Relaxed structures from a DFT study of atomic Rh adsorbed on Rh(211) precovered with 23.4 Si per nm²

They can include metastable forms and reference structures, such as a clean host or a free molecule. Learned potentials proposed many of the starting structures, and made any amorphous part.

A slab (Rh73Si25), relaxed in rev-vdW-DF2 with the first 36 atoms held:
98
Lattice="10.4379 0 0 -2.0876 10.227 0 0 0 25" pbc="T T F"
Rh 9.394 0.852 6
Rh 7.307 2.557 6
Rh 5.219 4.261 6
Rh 3.131 5.966 6
Rh 1.044 7.67 6
Rh -1.044 9.375 6
Rh 3.479 0 6.778
Rh 1.392 1.704 6.778
Rh -0.696 3.409 6.778
Rh 7.654 5.114 6.778
Rh 5.567 6.818 6.778
Rh 3.479 8.523 6.778
Rh 5.915 0.852 7.556
Rh 3.827 2.557 7.556
Rh 1.74 4.261 7.556
Rh -0.348 5.966 7.556
Rh 8.002 7.67 7.556
Rh 5.915 9.375 7.556
Rh 0 0 8.334
Rh 8.35 1.704 8.334
Rh 6.263 3.409 8.334
Rh 4.175 5.114 8.334
Rh 2.088 6.818 8.334
Rh 0 8.523 8.334
Rh 2.436 0.852 9.112
Rh 0.348 2.557 9.112
Rh 8.698 4.261 9.112
Rh 6.611 5.966 9.112
Rh 4.523 7.67 9.112
Rh 2.436 9.375 9.112
Rh 6.959 0 9.89
Rh 4.871 1.704 9.89
Rh 2.783 3.409 9.89
Rh 0.696 5.114 9.89
Rh -1.392 6.818 9.89
Rh 6.959 8.523 9.89
Rh 9.374 0.865 10.633
Rh 7.281 2.568 10.638
Rh 3.156 5.941 10.618
Rh 1.051 7.649 10.624
Rh -1.042 9.37 10.62
Rh 5.2 4.251 10.656
Rh 1.377 1.701 11.442
Rh 7.647 5.123 11.416
Rh 5.558 6.809 11.422
Rh 3.495 8.506 11.434
Rh 9.704 3.406 11.457
Rh 1.364 10.201 11.454
Rh 1.708 4.233 12.129
Rh 5.841 0.771 12.159
Rh 3.779 2.49 12.217
Rh -0.371 5.966 12.218
Rh 8.02 7.685 12.23
Rh 5.94 9.374 12.227
Rh 2.116 6.792 12.924
Rh 0.047 0.067 12.98
Rh 8.306 1.702 13.049
Rh 6.214 3.458 13.024
Rh 0.047 8.486 13.017
Rh 4.107 5.04 13.249
Rh 8.665 4.345 13.805
Rh 6.635 5.992 13.79
Rh 4.587 7.746 13.809
Rh 0.36 2.755 14.001
Rh 2.507 0.937 14.175
Rh 2.497 9.401 14.242
Si 6.178 1.578 14.275
Si 1.988 4.734 14.367
Si 4.083 3.002 14.535
Rh 7.145 8.51 14.69
Si 9.422 0.928 14.935
Si 1.245 7.47 14.894
Si -1.089 9.274 14.884
Rh -1.044 6.768 15.203
Si 4.865 5.987 15.306
Rh 5.194 10.184 15.369
Si -0.343 4.326 15.65
Si 7.499 5.115 15.768
Si 1.394 2.02 15.916
Si 3.783 8.363 15.923
Si 1.098 9.933 16.123
Rh 4.818 1.355 16.203
Rh 1.55 5.742 16.445
Rh 3.07 3.429 16.825
Si 7.531 7.462 16.753
Si 8.386 1.289 17.189
Rh -0.893 8.896 17.219
Si 7.469 3.464 17.491
Si 3.94 5.52 17.452
Si -0.342 6.602 17.571
Si 4.445 10.17 17.623
Si 0.211 0.801 17.733
Si 2.653 7.463 17.797
Si 5.115 3.045 17.975
Si -0.747 4.266 18.046
Si 1.22 2.878 18.326
Si 1.091 9.166 18.501
Si 4.686 0.831 18.729

A slab (Rh73Si25), relaxed in rev-vdW-DF2 with the first 36 atoms held:
98
Lattice="10.4379 0 0 -2.0876 10.227 0 0 0 25" pbc="T T F"
Rh 9.394 0.852 6
Rh 7.307 2.557 6
Rh 5.219 4.261 6
Rh 3.131 5.966 6
Rh 1.044 7.67 6
Rh -1.044 9.375 6
Rh 3.479 0 6.778
Rh 1.392 1.704 6.778
Rh -0.696 3.409 6.778
Rh 7.654 5.114 6.778
Rh 5.567 6.818 6.778
Rh 3.479 8.523 6.778
Rh 5.915 0.852 7.556
Rh 3.827 2.557 7.556
Rh 1.74 4.261 7.556
Rh -0.348 5.966 7.556
Rh 8.002 7.67 7.556
Rh 5.915 9.375 7.556
Rh 0 0 8.334
Rh 8.35 1.704 8.334
Rh 6.263 3.409 8.334
Rh 4.175 5.114 8.334
Rh 2.088 6.818 8.334
Rh 0 8.523 8.334
Rh 2.436 0.852 9.112
Rh 0.348 2.557 9.112
Rh 8.698 4.261 9.112
Rh 6.611 5.966 9.112
Rh 4.523 7.67 9.112
Rh 2.436 9.375 9.112
Rh 6.959 0 9.89
Rh 4.871 1.704 9.89
Rh 2.783 3.409 9.89
Rh 0.696 5.114 9.89
Rh -1.392 6.818 9.89
Rh 6.959 8.523 9.89
Rh 9.386 0.855 10.632
Rh 7.287 2.559 10.623
Rh 5.202 4.27 10.617
Rh 3.129 5.952 10.625
Rh 1.068 7.649 10.632
Rh -1.036 9.368 10.618
Rh 9.727 3.4 11.444
Rh 7.643 5.141 11.409
Rh 5.573 6.831 11.417
Rh 1.369 1.69 11.456
Rh 3.486 8.51 11.47
Rh 1.374 10.218 11.465
Rh 5.934 0.802 12.195
Rh 3.801 2.56 12.211
Rh 1.667 4.269 12.232
Rh -0.352 5.948 12.221
Rh 8.008 7.67 12.235
Rh 5.945 9.377 12.216
Rh 8.343 1.691 13.006
Rh 6.203 3.401 12.97
Rh 4.131 5.088 12.993
Rh 2.12 6.805 12.999
Rh 0.027 8.47 12.979
Rh -2.065 10.217 12.994
Rh 8.632 4.218 13.73
Rh 6.64 5.988 13.782
Rh 4.595 7.816 13.863
Rh 2.463 0.923 13.986
Si 4.894 1.605 14.132
Rh 2.479 9.409 14.078
Si 2.686 3.464 14.18
Rh 0.337 2.649 14.294
Si 9.32 0.698 14.894
Rh -1.183 6.589 14.916
Si -0.96 9.205 14.904
Si 7.16 2.839 14.976
Si 1.11 7.561 14.981
Si 4.684 5.848 15.076
Rh 7.19 8.537 15.119
Rh 7.033 0.334 15.173
Rh 1.409 5.225 15.427
Si -0.73 4.26 15.756
Si 3.7 8.531 15.918
Si 7.183 6.104 16.034
Si 3.55 0.425 16.055
Rh 5.356 2.182 16.431
Rh 2.548 2.62 16.429
Si 0.315 1.819 16.588
Si 3.466 4.907 16.831
Si 0.304 8.789 17.083
Si 8.343 9.677 17.057
Si 2.217 6.924 17.224
Si 7.686 1.408 17.298
Si 7.02 4.045 17.352
Si -1.222 6.909 17.407
Si 5.756 0.087 17.701
Si 6.913 7.886 17.734
Rh 9.237 3.186 17.784
Si 0.473 5.216 17.817
Si 4.877 3.779 18.336
Si 3.656 1.733 18.523
Si 1.199 3.023 18.614

A slab (Rh72Si25), relaxed in rev-vdW-DF2 with the first 36 atoms held:
97
Lattice="10.4379 0 0 -2.0876 10.227 0 0 0 25" pbc="T T F"
Rh 9.394 0.852 6
Rh 7.307 2.557 6
Rh 5.219 4.261 6
Rh 3.131 5.966 6
Rh 1.044 7.67 6
Rh -1.044 9.375 6
Rh 3.479 0 6.778
Rh 1.392 1.704 6.778
Rh -0.696 3.409 6.778
Rh 7.654 5.114 6.778
Rh 5.567 6.818 6.778
Rh 3.479 8.523 6.778
Rh 5.915 0.852 7.556
Rh 3.827 2.557 7.556
Rh 1.74 4.261 7.556
Rh -0.348 5.966 7.556
Rh 8.002 7.67 7.556
Rh 5.915 9.375 7.556
Rh 0 0 8.334
Rh 8.35 1.704 8.334
Rh 6.263 3.409 8.334
Rh 4.175 5.114 8.334
Rh 2.088 6.818 8.334
Rh 0 8.523 8.334
Rh 2.436 0.852 9.112
Rh 0.348 2.557 9.112
Rh 8.698 4.261 9.112
Rh 6.611 5.966 9.112
Rh 4.523 7.67 9.112
Rh 2.436 9.375 9.112
Rh 6.959 0 9.89
Rh 4.871 1.704 9.89
Rh 2.783 3.409 9.89
Rh 0.696 5.114 9.89
Rh -1.392 6.818 9.89
Rh 6.959 8.523 9.89
Rh 9.382 0.859 10.622
Rh 7.283 2.563 10.63
Rh 3.129 5.946 10.645
Rh 1.067 7.656 10.628
Rh -1.033 9.369 10.61
Rh 5.198 4.271 10.652
Rh 1.374 1.691 11.432
Rh 9.723 3.39 11.448
Rh 7.638 5.115 11.443
Rh 5.572 6.82 11.432
Rh 3.5 8.509 11.467
Rh 1.389 10.219 11.453
Rh 5.933 0.795 12.201
Rh 3.802 2.552 12.2
Rh 1.692 4.245 12.248
Rh -0.356 5.979 12.182
Rh 8.007 7.684 12.225
Rh 5.939 9.366 12.225
Rh 0.023 0.012 12.951
Rh 8.337 1.699 12.995
Rh 6.187 3.378 13.016
Rh 2.127 6.837 13.007
Rh 0.049 8.519 12.968
Rh 4.131 5.101 13.122
Rh 6.665 6.016 13.816
Rh 8.583 4.189 13.928
Rh 4.619 7.771 13.892
Rh 2.49 0.872 13.985
Si 4.901 1.546 14.144
Si 2.743 3.34 14.169
Si 0.334 4.927 14.183
Rh 2.496 9.355 14.163
Rh 0.358 2.543 14.311
Rh -1.226 6.787 14.709
Si 9.305 0.7 14.873
Si -1.027 9.282 14.882
Si 7.131 2.684 15.029
Si 1.101 7.551 15.045
Rh 7.018 0.266 15.145
Rh 7.129 8.575 15.121
Si 4.851 5.849 15.231
Rh 2.209 5.42 15.451
Si 7.632 5.292 15.827
Si 3.801 8.446 15.97
Si 3.459 0.428 16.095
Rh 2.52 2.682 16.435
Rh 5.285 2.009 16.488
Si 0.221 1.851 16.662
Si -1.1 6.705 17.126
Si -1.908 9.64 17.126
Si 8.203 1.492 17.197
Si 3.858 4.907 17.156
Si 0.498 8.704 17.212
Si 7.067 7.753 17.403
Si 7.093 3.596 17.479
Si 0.825 5.152 17.452
Si 2.468 6.952 17.493
Si 6.294 0.102 17.577
Si 4.955 3.413 18.532
Si 3.25 1.675 18.593
Si 1.05 3.05 18.573
